Relaxed structures: Fm-3m Au(111) on Pnma TlAgTe(001)

6 cells of Au(111) on 1 of TlAgTe(001), with [1-21] along [010]; the film is strained by +0.0% and −3.2% in the plane and +2.1% along its normal. The learned potential PET-MAD placed the film on the substrate, for up to three pairs of terminations. DFT then relaxed up to 6 Å on each side of the interface, with the rest of the substrate held and the rest of the film rigid, and the same atoms of each slab alone.

The interface (12 Ag, 30 Au, 12 Te and 12 Tl atoms), relaxed in r2SCAN+rVV10:
66
Lattice="4.8758 0 0 0 8.7247 0 0 0 48" pbc="T T F"
Te 1.225 2.64 6.933
Tl 3.666 0.351 7.299
Ag 1.222 5.164 7.725
Tl 3.662 4.111 9.057
Te 1.218 7.284 9.294
Ag 1.221 1.593 9.528
Ag 3.657 7.188 10.732
Te 3.659 1.508 11.057
Tl 1.223 4.301 11.623
Tl 1.219 8.616 12.729
Te 3.657 5.976 13.279
Ag 3.657 2.937 13.456
Ag 1.219 5.788 14.734
Te 1.219 2.749 14.911
Tl 3.657 0.109 15.461
Tl 3.657 4.471 16.644
Te 1.219 7.111 17.194
Ag 1.219 1.425 17.371
Ag 3.657 7.299 18.649
Te 3.657 1.614 18.826
Tl 1.219 4.254 19.376
Tl 1.219 8.616 20.559
Te 3.657 5.976 21.109
Ag 3.657 2.937 21.286
Ag 1.219 5.788 22.564
Te 1.219 2.749 22.741
Tl 3.657 0.109 23.291
Tl 3.644 4.498 24.484
Te 1.226 7.104 25.03
Ag 1.212 1.435 25.198
Ag 3.667 7.438 26.486
Te 3.641 1.634 26.647
Tl 1.149 4.343 27.217
Tl 1.222 8.614 28.519
Te 3.643 5.909 28.86
Ag 3.423 2.956 29.004
Au 2.682 1.31 31.158
Au 0.263 2.746 31.218
Au 2.656 7.189 31.236
Au 0.258 5.673 31.287
Au 0.221 8.633 31.321
Au 2.646 4.184 31.35
Au 4.38 1.321 33.74
Au 1.944 2.755 33.733
Au 4.395 4.216 33.721
Au 1.95 5.683 33.679
Au 4.399 7.131 33.728
Au 1.971 8.581 33.686
Au 1.278 1.312 36.125
Au 3.716 2.766 36.125
Au 1.278 4.22 36.125
Au 3.716 5.675 36.125
Au 1.278 7.129 36.125
Au 3.716 8.583 36.125
Au 2.907 1.307 38.552
Au 0.469 2.761 38.552
Au 2.907 4.215 38.552
Au 0.469 5.669 38.552
Au 2.907 7.123 38.552
Au 0.469 8.577 38.552
Au 4.539 1.308 41.042
Au 2.101 2.762 41.042
Au 4.539 4.216 41.042
Au 2.101 5.67 41.042
Au 4.539 7.124 41.042
Au 2.101 8.578 41.042

The slab of Pnma TlAgTe(001) alone (12 Ag, 12 Te and 12 Tl atoms), relaxed in r2SCAN+rVV10:
36
Lattice="4.8758 0 0 0 8.7247 0 0 0 35.84" pbc="T T F"
Te 1.225 2.64 6.847
Tl 3.666 0.351 7.213
Ag 1.222 5.164 7.639
Tl 3.662 4.111 8.971
Te 1.218 7.284 9.208
Ag 1.221 1.593 9.442
Ag 3.657 7.188 10.646
Te 3.659 1.508 10.971
Tl 1.223 4.301 11.537
Tl 1.219 8.616 12.643
Te 3.657 5.976 13.193
Ag 3.657 2.937 13.37
Ag 1.219 5.788 14.648
Te 1.219 2.749 14.825
Tl 3.657 0.109 15.375
Tl 3.657 4.471 16.558
Te 1.219 7.111 17.108
Ag 1.219 1.425 17.285
Ag 3.657 7.299 18.563
Te 3.657 1.614 18.74
Tl 1.219 4.254 19.29
Tl 1.219 8.616 20.473
Te 3.657 5.976 21.023
Ag 3.657 2.937 21.2
Ag 1.219 5.788 22.478
Te 1.219 2.749 22.655
Tl 3.657 0.109 23.206
Tl 3.656 4.41 24.345
Te 1.219 7.194 24.887
Ag 1.221 1.564 25.198
Ag 3.656 7.111 26.417
Te 3.659 1.422 26.622
Tl 1.218 4.622 26.917
Ag 3.654 3.535 28.207
Tl 1.225 8.357 28.55
Te 3.663 6.058 28.994

The strained slab of Fm-3m Au(111) alone (30 Au atoms), relaxed in r2SCAN+rVV10:
30
Lattice="4.8758 0 0 0 8.7247 0 0 0 23.04" pbc="T T F"
Au 2.632 1.307 6.68
Au 0.194 2.761 6.68
Au 2.632 4.215 6.68
Au 0.194 5.669 6.68
Au 2.632 7.123 6.68
Au 0.194 8.577 6.68
Au 4.3 1.306 9.124
Au 1.862 2.76 9.124
Au 4.3 4.214 9.124
Au 1.862 5.668 9.124
Au 4.3 7.122 9.124
Au 1.862 8.576 9.124
Au 1.124 1.305 11.521
Au 3.562 2.759 11.521
Au 1.124 4.213 11.521
Au 3.562 5.667 11.521
Au 1.124 7.121 11.521
Au 3.562 8.575 11.521
Au 2.754 1.299 13.948
Au 0.316 2.753 13.948
Au 2.754 4.207 13.948
Au 0.316 5.662 13.948
Au 2.754 7.116 13.948
Au 0.316 8.57 13.948
Au 4.385 1.3 16.438
Au 1.947 2.754 16.438
Au 4.385 4.208 16.438
Au 1.947 5.662 16.438
Au 4.385 7.117 16.438
Au 1.947 8.571 16.438

The interface (12 Ag, 30 Au, 12 Te and 12 Tl atoms), relaxed in r2SCAN+rVV10:
66
Lattice="4.8758 0 0 0 8.7247 0 0 0 48" pbc="T T F"
Tl 3.663 8.51 6.515
Te 1.213 6.732 7.786
Ag 1.232 0.528 8.938
Te 3.67 1.778 9.517
Ag 3.654 7.396 9.467
Tl 1.225 4.249 10.053
Tl 1.218 8.497 11.736
Te 3.657 5.95 11.894
Ag 3.657 2.882 12.119
Ag 1.219 5.788 13.408
Te 1.219 2.749 13.585
Tl 3.657 0.109 14.136
Tl 3.657 4.471 15.318
Te 1.219 7.111 15.869
Ag 1.219 1.425 16.046
Ag 3.657 7.299 17.324
Te 3.657 1.614 17.5
Tl 1.219 4.254 18.051
Tl 1.219 8.616 19.233
Te 3.657 5.976 19.784
Ag 3.657 2.937 19.961
Ag 1.219 5.788 21.239
Te 1.219 2.749 21.416
Tl 3.657 0.109 21.966
Tl 3.657 4.471 23.149
Te 1.219 7.111 23.699
Ag 1.219 1.425 23.876
Ag 3.659 7.152 25.208
Te 3.654 1.599 25.32
Tl 1.2 4.222 25.877
Tl 1.225 8.474 26.926
Ag 3.638 3.055 27.718
Te 3.608 5.928 27.724
Tl 3.698 0.251 29.172
Te 1.214 2.785 29.234
Ag 1.16 5.893 29.269
Au 0.277 4.479 31.622
Au 2.748 5.915 31.612
Au 0.295 7.352 31.57
Au 0.275 1.491 31.693
Au 2.742 3.006 31.706
Au 2.694 0.029 31.814
Au 4.46 0.066 34.129
Au 4.435 2.992 34.075
Au 1.993 4.442 34.124
Au 4.428 5.877 34.086
Au 2.007 1.534 34.159
Au 1.989 7.315 34.165
Au 1.319 0.062 36.534
Au 3.757 1.516 36.534
Au 1.319 2.97 36.534
Au 3.757 4.425 36.534
Au 1.319 5.879 36.534
Au 3.757 7.333 36.534
Au 2.948 0.057 38.962
Au 0.51 1.511 38.962
Au 2.948 2.965 38.962
Au 0.51 4.419 38.962
Au 2.948 5.873 38.962
Au 0.51 7.327 38.962
Au 4.58 0.058 41.452
Au 2.142 1.512 41.452
Au 4.58 2.966 41.452
Au 2.142 4.42 41.452
Au 4.58 5.874 41.452
Au 2.142 7.328 41.452

The slab of Pnma TlAgTe(001) alone (12 Ag, 12 Te and 12 Tl atoms), relaxed in r2SCAN+rVV10:
36
Lattice="4.8758 0 0 0 8.7247 0 0 0 38.4" pbc="T T F"
Tl 3.663 8.51 7.043
Te 1.213 6.732 8.314
Ag 1.232 0.528 9.467
Te 3.67 1.778 10.046
Ag 3.654 7.396 9.995
Tl 1.225 4.249 10.581
Tl 1.218 8.497 12.264
Te 3.657 5.95 12.422
Ag 3.657 2.882 12.647
Ag 1.219 5.788 13.937
Te 1.219 2.749 14.113
Tl 3.657 0.109 14.664
Tl 3.657 4.471 15.847
Te 1.219 7.111 16.397
Ag 1.219 1.425 16.574
Ag 3.657 7.299 17.852
Te 3.657 1.614 18.029
Tl 1.219 4.254 18.579
Tl 1.219 8.616 19.762
Te 3.657 5.976 20.312
Ag 3.657 2.937 20.489
Ag 1.219 5.788 21.767
Te 1.219 2.749 21.944
Tl 3.657 0.109 22.494
Tl 3.657 4.471 23.677
Te 1.219 7.111 24.227
Ag 1.219 1.425 24.404
Ag 3.657 7.16 25.696
Te 3.658 1.588 25.883
Tl 1.222 4.115 26.079
Tl 1.217 8.587 27.727
Ag 3.664 2.974 28.339
Te 3.651 6.129 28.309
Ag 1.211 4.859 28.863
Te 1.231 2.33 29.954
Tl 3.663 4.197 31.228

The slab of Pnma TlAgTe(001) alone (12 Ag, 12 Te and 12 Tl atoms), relaxed in r2SCAN+rVV10:
36
Lattice="4.8758 0 0 0 8.7247 0 0 0 36" pbc="T T F"
Tl 3.662 4.638 6.519
Te 1.222 6.618 7.269
Ag 1.227 0.522 8.191
Te 3.664 1.776 8.814
Ag 3.66 7.45 8.75
Tl 1.224 4.191 9.622
Tl 1.219 8.491 11.016
Te 3.657 6 11.258
Ag 3.658 2.845 11.433
Ag 1.219 5.788 12.761
Te 1.219 2.749 12.938
Tl 3.657 0.109 13.488
Tl 3.657 4.471 14.671
Te 1.219 7.111 15.221
Ag 1.219 1.425 15.398
Ag 3.657 7.299 16.676
Te 3.657 1.614 16.853
Tl 1.219 4.254 17.403
Tl 1.219 8.616 18.586
Te 3.657 5.976 19.136
Ag 3.657 2.937 19.313
Ag 1.219 5.788 20.591
Te 1.219 2.749 20.768
Tl 3.657 0.109 21.318
Tl 3.657 4.471 22.501
Te 1.219 7.111 23.052
Ag 1.219 1.425 23.228
Ag 3.657 7.06 24.553
Te 3.657 1.659 24.715
Tl 1.218 4.122 24.979
Tl 1.219 8.567 26.341
Te 3.656 6.15 27.202
Ag 3.657 3.045 27.256
Ag 1.219 4.874 27.775
Te 1.219 2.286 28.732
Tl 3.656 0.249 29.396
